Relaxed structures from a DFT study of TaI3 adsorbed on Si-terminated TaSi2(10-12)

They can include metastable forms and reference structures, such as a clean host or a free molecule. Learned potentials proposed many of the starting structures, and made any amorphous part.

A slab (I3Si60Ta28), relaxed in rev-vdW-DF2 with the first 45 atoms held:
91
Lattice="14.3049 0 0 -4.6427 10.6756 0 0 0 25" pbc="T T F"
Si 10.787 1.638 6
Si 6.519 2.264 6.038
Si -0.298 5.197 6
Si 9.74 5.822 6.038
Si 2.923 8.755 6
Si -1.344 9.381 6.038
Si 13.721 0.529 6.488
Si 2.636 4.087 6.488
Si 5.857 7.646 6.488
Ta 8.317 0.564 6.88
Si 4.068 1.101 6.86
Ta 11.538 4.123 6.88
Si 7.289 4.66 6.86
Ta 0.454 7.681 6.88
Si 10.509 8.218 6.86
Ta 0.257 3.004 7.31
Ta 3.478 6.563 7.31
Ta 6.698 10.121 7.31
Ta 1.67 0.107 7.74
Ta 4.891 3.665 7.74
Ta 8.112 7.224 7.74
Si 9.069 3.049 7.759
Si -2.015 6.607 7.759
Si 1.205 10.166 7.759
Si 12.182 1.921 8.132
Si 1.098 5.48 8.132
Si 4.319 9.038 8.132
Si 6.761 2.045 8.581
Si 2.493 2.671 8.62
Si 9.981 5.604 8.581
Si 5.714 6.229 8.62
Si -1.103 9.162 8.581
Si 8.935 9.788 8.62
Si 9.695 0.936 9.069
Si -1.389 4.494 9.069
Si 1.831 8.053 9.069
Si 0.042 1.508 9.442
Si 3.263 5.067 9.442
Si 6.483 8.625 9.442
Ta 4.291 0.971 9.461
Ta 7.512 4.53 9.461
Ta 10.733 8.088 9.461
Ta 10.536 3.411 9.891
Ta -0.548 6.97 9.891
Ta 2.672 10.528 9.891
Ta 11.942 0.519 10.318
Si 5.053 3.449 10.304
Ta 0.865 4.091 10.32
Si 8.268 7.002 10.302
Ta 4.084 7.621 10.298
Si -2.829 10.557 10.298
Si 8.184 2.319 10.737
Si 11.403 5.883 10.7
Si 0.305 9.427 10.738
Si 2.703 2.474 11.244
Si 12.779 3.086 11.177
Si 5.938 6.014 11.223
Si 1.691 6.644 11.175
Si 4.918 10.207 11.167
Si 9.148 9.585 11.256
Si 5.698 1.371 11.678
Si 8.877 4.93 11.692
Si -2.188 8.482 11.724
Ta 0.293 1.414 12.035
Ta 3.536 4.979 12.01
Ta 6.733 8.509 12.009
Si 2.502 9.01 12.021
Si 10.391 1.937 12.234
Si -0.659 5.478 12.237
Ta 3.306 0.259 12.37
Ta 6.546 3.807 12.387
Ta 9.773 7.358 12.371
Ta 7.928 0.888 12.946
Ta 11.127 4.477 12.856
Si 12.2 0.314 12.952
Si 1.154 3.849 12.961
Si 4.337 7.437 12.988
Ta 0.103 8.044 12.981
Si 4.17 2.683 13.22
Si 7.333 6.239 13.233
Si -3.704 9.783 13.242
Si 12.809 2.708 13.595
Si 8.853 3.383 13.617
Si 1.893 6.265 13.573
Si -2.257 6.836 13.573
Si 5.086 9.752 13.565
Si 0.811 10.529 13.618
Ta 2.676 9.024 14.566
I 7.831 0.893 15.935
I 0.168 8.39 15.952
I 4.022 7.605 16.529

A slab (I3Si60Ta28), relaxed in rev-vdW-DF2 with the first 45 atoms held:
91
Lattice="14.3049 0 0 -4.6427 10.6756 0 0 0 25" pbc="T T F"
Si 10.787 1.638 6
Si 6.519 2.264 6.038
Si -0.298 5.197 6
Si 9.74 5.822 6.038
Si 2.923 8.755 6
Si -1.344 9.381 6.038
Si 13.721 0.529 6.488
Si 2.636 4.087 6.488
Si 5.857 7.646 6.488
Ta 8.317 0.564 6.88
Si 4.068 1.101 6.86
Ta 11.538 4.123 6.88
Si 7.289 4.66 6.86
Ta 0.454 7.681 6.88
Si 10.509 8.218 6.86
Ta 0.257 3.004 7.31
Ta 3.478 6.563 7.31
Ta 6.698 10.121 7.31
Ta 1.67 0.107 7.74
Ta 4.891 3.665 7.74
Ta 8.112 7.224 7.74
Si 9.069 3.049 7.759
Si -2.015 6.607 7.759
Si 1.205 10.166 7.759
Si 12.182 1.921 8.132
Si 1.098 5.48 8.132
Si 4.319 9.038 8.132
Si 6.761 2.045 8.581
Si 2.493 2.671 8.62
Si 9.981 5.604 8.581
Si 5.714 6.229 8.62
Si -1.103 9.162 8.581
Si 8.935 9.788 8.62
Si 9.695 0.936 9.069
Si -1.389 4.494 9.069
Si 1.831 8.053 9.069
Si 0.042 1.508 9.442
Si 3.263 5.067 9.442
Si 6.483 8.625 9.442
Ta 4.291 0.971 9.461
Ta 7.512 4.53 9.461
Ta 10.733 8.088 9.461
Ta 10.536 3.411 9.891
Ta -0.548 6.97 9.891
Ta 2.672 10.528 9.891
Ta 11.949 0.532 10.322
Si 5.048 3.444 10.302
Ta 0.863 4.062 10.297
Si 8.255 6.998 10.298
Ta 4.079 7.636 10.319
Si -2.81 10.566 10.303
Si 8.183 2.325 10.701
Si 11.39 5.869 10.737
Si 0.32 9.437 10.738
Si 2.717 2.455 11.222
Si 12.774 3.084 11.174
Si 1.697 6.65 11.167
Si 9.145 9.591 11.244
Si 4.915 10.204 11.179
Si 5.927 6.027 11.256
Si 5.656 1.371 11.693
Si 8.894 4.924 11.723
Si -2.165 8.488 11.679
Ta 0.317 1.42 12.009
Ta 3.511 4.951 12.009
Si -0.719 5.452 12.018
Ta 6.734 8.53 12.035
Si 10.427 1.918 12.24
Si 2.528 9.054 12.235
Ta 3.325 0.248 12.387
Ta 6.552 3.799 12.371
Ta 9.746 7.376 12.37
Ta 7.906 0.918 12.856
Ta 0.064 8.005 12.949
Si 12.24 0.291 12.962
Si 1.114 3.873 12.987
Ta 11.186 4.486 12.979
Si 4.337 7.428 12.954
Si 4.112 2.679 13.232
Si 7.379 6.225 13.243
Si -3.693 9.799 13.22
Si 12.99 2.718 13.572
Si 8.827 3.277 13.572
Si 1.858 6.185 13.566
Si -2.41 6.966 13.616
Si 4.942 9.821 13.596
Si 0.99 10.498 13.618
Ta -0.55 5.452 14.563
I -0.041 8.003 15.935
I 11.244 4.827 15.951
I 0.794 4.042 16.534

A slab (I3Si60Ta28), relaxed in rev-vdW-DF2 with the first 45 atoms held:
91
Lattice="14.3049 0 0 -4.6427 10.6756 0 0 0 25" pbc="T T F"
Si 10.787 1.638 6
Si 6.519 2.264 6.038
Si -0.298 5.197 6
Si 9.74 5.822 6.038
Si 2.923 8.755 6
Si -1.344 9.381 6.038
Si 13.721 0.529 6.488
Si 2.636 4.087 6.488
Si 5.857 7.646 6.488
Ta 8.317 0.564 6.88
Si 4.068 1.101 6.86
Ta 11.538 4.123 6.88
Si 7.289 4.66 6.86
Ta 0.454 7.681 6.88
Si 10.509 8.218 6.86
Ta 0.257 3.004 7.31
Ta 3.478 6.563 7.31
Ta 6.698 10.121 7.31
Ta 1.67 0.107 7.74
Ta 4.891 3.665 7.74
Ta 8.112 7.224 7.74
Si 9.069 3.049 7.759
Si -2.015 6.607 7.759
Si 1.205 10.166 7.759
Si 12.182 1.921 8.132
Si 1.098 5.48 8.132
Si 4.319 9.038 8.132
Si 6.761 2.045 8.581
Si 2.493 2.671 8.62
Si 9.981 5.604 8.581
Si 5.714 6.229 8.62
Si -1.103 9.162 8.581
Si 8.935 9.788 8.62
Si 9.695 0.936 9.069
Si -1.389 4.494 9.069
Si 1.831 8.053 9.069
Si 0.042 1.508 9.442
Si 3.263 5.067 9.442
Si 6.483 8.625 9.442
Ta 4.291 0.971 9.461
Ta 7.512 4.53 9.461
Ta 10.733 8.088 9.461
Ta 10.536 3.411 9.891
Ta -0.548 6.97 9.891
Ta 2.672 10.528 9.891
Ta 11.946 0.503 10.319
Si 5.034 3.439 10.306
Ta 0.857 4.079 10.313
Si 8.273 7.014 10.309
Si -2.823 10.557 10.298
Ta 4.098 7.674 10.43
Si 8.173 2.318 10.729
Si 11.4 5.884 10.722
Si 0.279 9.443 10.687
Si 12.782 3.074 11.141
Si 6.01 6.001 11.129
Si 2.702 2.462 11.238
Si 1.71 6.662 11.209
Si 9.16 9.58 11.235
Si 4.946 10.262 11.163
Si 5.661 1.368 11.725
Si 8.918 4.906 11.686
Si -2.218 8.5 11.689
Ta 0.297 1.387 12
Ta 3.493 4.948 12.044
Ta 6.778 8.525 11.997
Si 10.361 1.889 12.068
Si 2.391 9.051 12.11
Si -0.688 5.505 12.226
Ta 3.309 0.242 12.369
Ta 6.524 3.81 12.389
Ta 9.759 7.362 12.387
Ta 7.925 0.893 12.918
Si 1.094 3.861 12.947
Ta 11.165 4.47 12.913
Ta 0.022 8.038 12.861
Si 12.199 0.337 13.032
Si 4.131 2.653 13.243
Si 4.915 6.822 13.197
Si 4.507 9.133 13.245
Si -3.755 9.795 13.246
Si 7.375 6.248 13.286
Si 13.021 2.695 13.535
Si 8.672 3.349 13.647
Si 1.634 6.201 13.607
Si -2.248 6.959 13.608
Si 0.929 10.418 13.588
Ta 10.711 2.116 14.61
I 8.688 0.49 15.722
I 10.995 4.692 15.866
I 12.455 1.203 16.6

A slab (I3Si60Ta28), relaxed in rev-vdW-DF2 with the first 45 atoms held:
91
Lattice="14.3049 0 0 -4.6427 10.6756 0 0 0 25" pbc="T T F"
Si 10.787 1.638 6
Si 6.519 2.264 6.038
Si -0.298 5.197 6
Si 9.74 5.822 6.038
Si 2.923 8.755 6
Si -1.344 9.381 6.038
Si 13.721 0.529 6.488
Si 2.636 4.087 6.488
Si 5.857 7.646 6.488
Ta 8.317 0.564 6.88
Si 4.068 1.101 6.86
Ta 11.538 4.123 6.88
Si 7.289 4.66 6.86
Ta 0.454 7.681 6.88
Si 10.509 8.218 6.86
Ta 0.257 3.004 7.31
Ta 3.478 6.563 7.31
Ta 6.698 10.121 7.31
Ta 1.67 0.107 7.74
Ta 4.891 3.665 7.74
Ta 8.112 7.224 7.74
Si 9.069 3.049 7.759
Si -2.015 6.607 7.759
Si 1.205 10.166 7.759
Si 12.182 1.921 8.132
Si 1.098 5.48 8.132
Si 4.319 9.038 8.132
Si 6.761 2.045 8.581
Si 2.493 2.671 8.62
Si 9.981 5.604 8.581
Si 5.714 6.229 8.62
Si -1.103 9.162 8.581
Si 8.935 9.788 8.62
Si 9.695 0.936 9.069
Si -1.389 4.494 9.069
Si 1.831 8.053 9.069
Si 0.042 1.508 9.442
Si 3.263 5.067 9.442
Si 6.483 8.625 9.442
Ta 4.291 0.971 9.461
Ta 7.512 4.53 9.461
Ta 10.733 8.088 9.461
Ta 10.536 3.411 9.891
Ta -0.548 6.97 9.891
Ta 2.672 10.528 9.891
Ta 11.952 0.503 10.338
Si 5.043 3.445 10.314
Ta 0.865 4.088 10.297
Si 8.245 6.997 10.28
Ta 4.066 7.638 10.293
Si -2.804 10.581 10.334
Si 8.184 2.318 10.68
Si 11.424 5.857 10.694
Si 0.32 9.421 10.734
Si 1.671 6.629 11.132
Si 9.223 9.583 11.078
Si 2.686 2.489 11.232
Si 12.812 3.028 11.174
Si 4.914 10.164 11.158
Si 5.903 6.035 11.272
Si 5.705 1.342 11.648
Si -2.181 8.497 11.601
Si 8.867 4.9 11.7
Ta 3.482 4.997 12.027
Ta 0.311 1.338 12.139
Si 10.316 1.937 12.149
Ta 6.79 8.523 12.068
Si -0.735 5.55 12.219
Si 2.512 9.056 12.247
Ta 9.734 7.31 12.331
Ta 3.371 0.281 12.381
Ta 6.564 3.797 12.364
Ta 7.914 0.925 12.83
Ta 11.124 4.404 12.803
Si 1.018 3.994 12.914
Si 4.392 7.497 12.934
Si 12.081 0.406 13.032
Ta -0.011 8.107 12.989
Si 4.271 2.749 13.104
Si 7.381 6.17 13.253
Si 1.916 6.473 13.539
Si 12.903 2.774 13.619
Si 8.877 3.314 13.643
Si 9.028 9.423 13.578
Si 5.109 10.011 13.602
Si 1.033 10.532 13.642
Si -2.463 6.59 13.798
Ta -2.744 9.05 14.02
I 1.84 1.162 14.677
I -0.587 8.577 15.862
I 9.47 9.028 16.241

A slab (I3Si60Ta28), relaxed in rev-vdW-DF2 with the first 45 atoms held:
91
Lattice="14.3049 0 0 -4.6427 10.6756 0 0 0 25" pbc="T T F"
Si 10.787 1.638 6
Si 6.519 2.264 6.038
Si -0.298 5.197 6
Si 9.74 5.822 6.038
Si 2.923 8.755 6
Si -1.344 9.381 6.038
Si 13.721 0.529 6.488
Si 2.636 4.087 6.488
Si 5.857 7.646 6.488
Ta 8.317 0.564 6.88
Si 4.068 1.101 6.86
Ta 11.538 4.123 6.88
Si 7.289 4.66 6.86
Ta 0.454 7.681 6.88
Si 10.509 8.218 6.86
Ta 0.257 3.004 7.31
Ta 3.478 6.563 7.31
Ta 6.698 10.121 7.31
Ta 1.67 0.107 7.74
Ta 4.891 3.665 7.74
Ta 8.112 7.224 7.74
Si 9.069 3.049 7.759
Si -2.015 6.607 7.759
Si 1.205 10.166 7.759
Si 12.182 1.921 8.132
Si 1.098 5.48 8.132
Si 4.319 9.038 8.132
Si 6.761 2.045 8.581
Si 2.493 2.671 8.62
Si 9.981 5.604 8.581
Si 5.714 6.229 8.62
Si -1.103 9.162 8.581
Si 8.935 9.788 8.62
Si 9.695 0.936 9.069
Si -1.389 4.494 9.069
Si 1.831 8.053 9.069
Si 0.042 1.508 9.442
Si 3.263 5.067 9.442
Si 6.483 8.625 9.442
Ta 4.291 0.971 9.461
Ta 7.512 4.53 9.461
Ta 10.733 8.088 9.461
Ta 10.536 3.411 9.891
Ta -0.548 6.97 9.891
Ta 2.672 10.528 9.891
Ta 11.943 0.508 10.323
Si 5.056 3.454 10.322
Ta 0.864 4.082 10.296
Si 8.255 7.001 10.288
Ta 4.068 7.635 10.293
Si -2.8 10.568 10.33
Si 8.183 2.324 10.685
Si 11.411 5.879 10.7
Si 0.324 9.427 10.722
Si 9.198 9.577 11.062
Si 12.789 3.052 11.181
Si 1.675 6.651 11.155
Si 4.918 10.176 11.156
Si 2.647 2.46 11.281
Si 5.921 6.042 11.274
Si -2.173 8.502 11.636
Si 5.695 1.347 11.699
Si 8.872 4.93 11.706
Ta 0.264 1.337 12.039
Ta 3.494 5.006 12.012
Si 10.329 1.95 12.149
Ta 6.786 8.535 12.058
Si -0.699 5.504 12.222
Si 2.551 9.02 12.202
Ta 3.389 0.236 12.369
Ta 6.576 3.805 12.377
Ta 9.741 7.352 12.355
Ta 7.934 0.924 12.831
Ta 11.134 4.43 12.805
Si 1.049 3.821 12.932
Si 4.394 7.44 12.936
Si 12.096 0.361 13.008
Ta 0.039 8.07 12.979
Si 4.236 2.78 13.109
Si 7.385 6.201 13.265
Si 9.323 9.662 13.453
Si 12.769 2.651 13.618
Si 8.887 3.332 13.638
Si 1.745 6.212 13.55
Si 5.034 9.887 13.586
Si 1.119 10.419 13.611
Si -2.434 6.656 13.755
Ta -2.595 9.103 14.131
I 3.122 1.367 15.119
I -0.433 8.374 15.874
I 10.001 9.6 16.387
